Relaxed surfaces of NaY7Ag2Si6As4 (R3m)

Miller indices refer to the conventional cell with roughly a = 8.2 Å, c = 22.8 Å. A slab's termination, or an adsorbate's site, needn't be the most stable one. Unless it was free, the lattice is the bulk crystal's, which may come from another functional.

A (20-25) slab (8 Ag, 16 As, 4 Na, 24 Si and 28 Y atoms), relaxed in r2SCAN with the first 40 atoms held:
80
Lattice="8.1997 0 0 -4.0999 19.2541 0 0 0 24.5329" pbc="T T F"
Si 2.09 8.036 10.474
Si 6.11 8.036 10.474
Ag 0 17.731 10.451
Si 4.1 17.706 10.529
Y 0 5.711 10.793
Y 4.1 5.783 10.759
As 0 13.35 10.82
Y -2.035 15.354 10.813
Y 2.035 15.354 10.813
Na 0 1.747 10.903
Y 4.1 1.746 10.934
As 2.08 3.755 10.86
As 6.12 3.755 10.86
Y -2.029 11.351 10.905
Y 2.029 11.351 10.905
As 4.1 13.335 10.875
Si 4.1 8.99 11.203
Ag 0 8.963 11.282
Si -2.089 18.659 11.257
Si 2.089 18.659 11.257
Si 2.01 0.592 13.275
Si 6.19 0.592 13.275
Si 0 10.261 13.329
Ag 4.1 10.286 13.251
As 4.1 5.906 13.62
Y 2.065 7.91 13.614
Y 6.135 7.91 13.614
Y 0 17.521 13.593
Y 4.1 17.592 13.559
Y 2.071 3.907 13.706
Y 6.129 3.907 13.706
As 0 5.89 13.676
Na 0 13.556 13.704
Y 4.1 13.556 13.735
As -2.08 15.565 13.661
As 2.08 15.565 13.661
Si 0 1.545 14.003
Ag 4.1 1.518 14.082
Si -2.01 11.214 14.057
Si 2.01 11.214 14.057
As 0 1.547 7.735
Si 4.1 5.786 7.721
Si -1.993 15.476 7.666
Si 1.993 15.476 7.666
Ag 0 5.935 7.815
Na 4.1 9.249 7.898
As 4.1 1.49 8.032
As -2.001 11.265 7.997
As 2.001 11.265 7.997
Y 4.1 13.199 8.009
Y 0 13.298 8
Y 2.091 3.529 8.105
Y 6.109 3.529 8.105
Y 0 9.315 8.221
Si 0 16.433 8.332
Y -2.099 18.805 8.303
Y 2.099 18.805 8.303
Si 2.155 6.852 8.395
Si 6.044 6.852 8.395
Ag 4.1 16.381 8.481
Ag 0 2.825 16.06
Si -1.961 12.386 16.131
Si 1.961 12.386 16.131
Y 2.032 0.452 16.224
Y 6.168 0.452 16.224
Si 4.1 2.853 16.189
Y 4.1 9.995 16.27
Y 0 10.116 16.257
Y -2.008 15.695 16.42
Y 2.008 15.695 16.42
Y 0 6.083 16.518
As 1.994 8.132 16.528
As 6.206 8.132 16.528
As 0 17.72 16.54
As 4.1 17.696 16.604
Na 4.1 6.058 16.691
Ag 4.1 13.353 16.731
Si 2.087 3.704 16.853
Si 6.113 3.704 16.853
Si 0 13.373 16.86

A (10-14) slab (6 Ag, 12 As, 3 Na, 18 Si and 21 Y atoms), relaxed in r2SCAN with the first 24 atoms held:
60
Lattice="8.1997 0 0 0 12.1371 0 0 0 28.3445" pbc="T T F"
Na 0 1.385 11.779
Y 4.1 1.392 11.809
Ag 4.1 10.236 12.093
Si 0 10.23 12.175
Si 2.01 11.325 12.663
Si 6.189 11.325 12.663
Y 2.065 8.007 12.994
Y 6.135 8.007 12.994
As 0 6.057 13.52
As 4.1 6.059 13.463
Y 2.071 4.134 14.007
Y 6.129 4.134 14.007
Si 2.01 0.809 14.353
Si 6.19 0.809 14.353
Si 0 1.905 14.842
Ag 4.1 1.897 14.925
Y 0 10.819 15.15
Y 4.1 10.757 15.199
As 2.02 8.869 15.716
As 6.18 8.869 15.716
Na 4.1 6.925 16.222
Y 0 6.932 16.252
Ag 0 3.639 16.536
Si 4.1 3.633 16.617
Si 4.1 4.5 7.722
Ag 0 4.932 7.768
Si 2.231 5.648 8.286
Si 5.969 5.648 8.286
As 0 0.525 8.744
Y 2.107 2.529 8.673
Y 6.092 2.529 8.673
As 4.1 0.523 9.037
Y 2.006 10.855 9.73
Y 6.193 10.855 9.73
Si 2.1 7.458 9.766
Si 6.099 7.458 9.766
Si 4.1 8.544 10.295
Ag 0 8.495 10.43
Y 4.1 5.335 10.714
Y 0 5.238 10.763
As 2.068 3.332 11.315
As 6.132 3.332 11.315
Si 2.093 4.756 17.117
Si 6.107 4.756 17.117
Y 2.024 1.432 17.431
Y 6.176 1.432 17.431
As 0 11.535 18.039
As 4.1 11.577 18.053
Y 2.066 9.579 18.361
Y 6.133 9.579 18.361
Si 2.114 6.388 18.864
Si 6.086 6.388 18.864
Ag 0 7.502 19.293
Si 4.1 7.507 19.346
Y 4.1 4.286 19.433
Y 0 4.202 19.485
As 2.072 2.418 20.297
As 6.128 2.418 20.297
Y 4.1 0.708 20.509
Na 0 0.524 20.665

A (0001) slab (4 Ag, 8 As, 2 Na, 12 Si and 14 Y atoms), relaxed in r2SCAN with the first 16 atoms held:
40
Lattice="8.1997 0 0 -4.0999 7.1012 0 0 0 28.4416" pbc="T T F"
Si -2.01 3.574 12.894
Si 2.01 3.574 12.894
Si 0 7.055 12.894
Ag 0 0 12.962
Ag 4.1 2.367 13.128
Si 0 2.413 13.198
Si -2.01 5.895 13.198
Si 2.01 5.895 13.198
Y 2.071 1.196 15.244
Y 6.129 1.196 15.244
Y 4.1 4.71 15.244
Na 0 4.734 15.263
As 0 0 16.827
As 4.1 0.034 16.873
As 2.08 3.533 16.873
As 6.12 3.533 16.873
Na 0 0 7.569
Y -1.899 3.638 7.847
Y 1.899 3.638 7.847
Y 0 6.927 7.847
As 4.1 2.367 9.109
As 0 2.334 9.291
As -2.079 5.934 9.291
As 2.079 5.934 9.291
Y 2.067 1.193 10.948
Y 6.133 1.193 10.948
Y 4.1 4.714 10.948
Y 0 4.734 11.022
Y 0 2.372 18.517
Y 4.1 2.367 18.466
Y -2.046 5.915 18.517
Y 2.046 5.915 18.517
Si 2.125 1.227 20.526
Si 6.075 1.227 20.526
Si 4.1 4.648 20.526
Ag 0 0 20.598
Si 4.1 0.091 20.576
Si 2.128 3.505 20.576
Si 6.071 3.505 20.576
Ag 0 4.734 20.574

A (10-11) slab (4 Ag, 8 As, 2 Na, 12 Si and 14 Y atoms), relaxed in r2SCAN with the first 16 atoms held:
40
Lattice="8.1997 0 0 -4.0999 7.9539 0 0 0 28.3652" pbc="T T F"
As 0 5.016 11.704
As 4.1 5.05 11.657
Y -2.065 6.928 12.357
Y 2.065 6.928 12.357
Ag 0 1.326 12.854
Si 4.1 1.275 12.919
Si 2.089 1.911 13.936
Si 6.11 1.911 13.936
Na 4.1 4.227 14.429
Y 0 4.216 14.458
As -2.02 6.122 15.096
As 2.02 6.122 15.096
Y 0 0.023 15.722
Y 4.1 0.102 15.715
Si 2.09 2.311 16.242
Si 6.11 2.311 16.242
Na 0 2.149 7.79
Y 4.1 2.209 8.008
As -2.101 4.093 8.244
As 2.101 4.093 8.244
Y 0 5.865 8.994
Y 4.1 5.963 9.017
Si 2.032 0.211 9.324
Si 6.168 0.211 9.324
Si 0 0.767 10.457
Ag 4.1 0.72 10.603
Y 2.048 3.111 11.019
Y 6.152 3.111 11.019
Si 4.1 2.858 17.332
Ag 0 2.961 17.458
Y -2.175 5.181 17.71
Y 2.175 5.181 17.71
As 4.1 7.106 18.53
As 0 6.927 18.696
Y 2.106 0.948 18.887
Y 6.094 0.948 18.887
Si 0 4.522 19.549
Ag 4.1 3.635 19.682
Si 1.792 3.395 20.323
Si 6.407 3.395 20.323
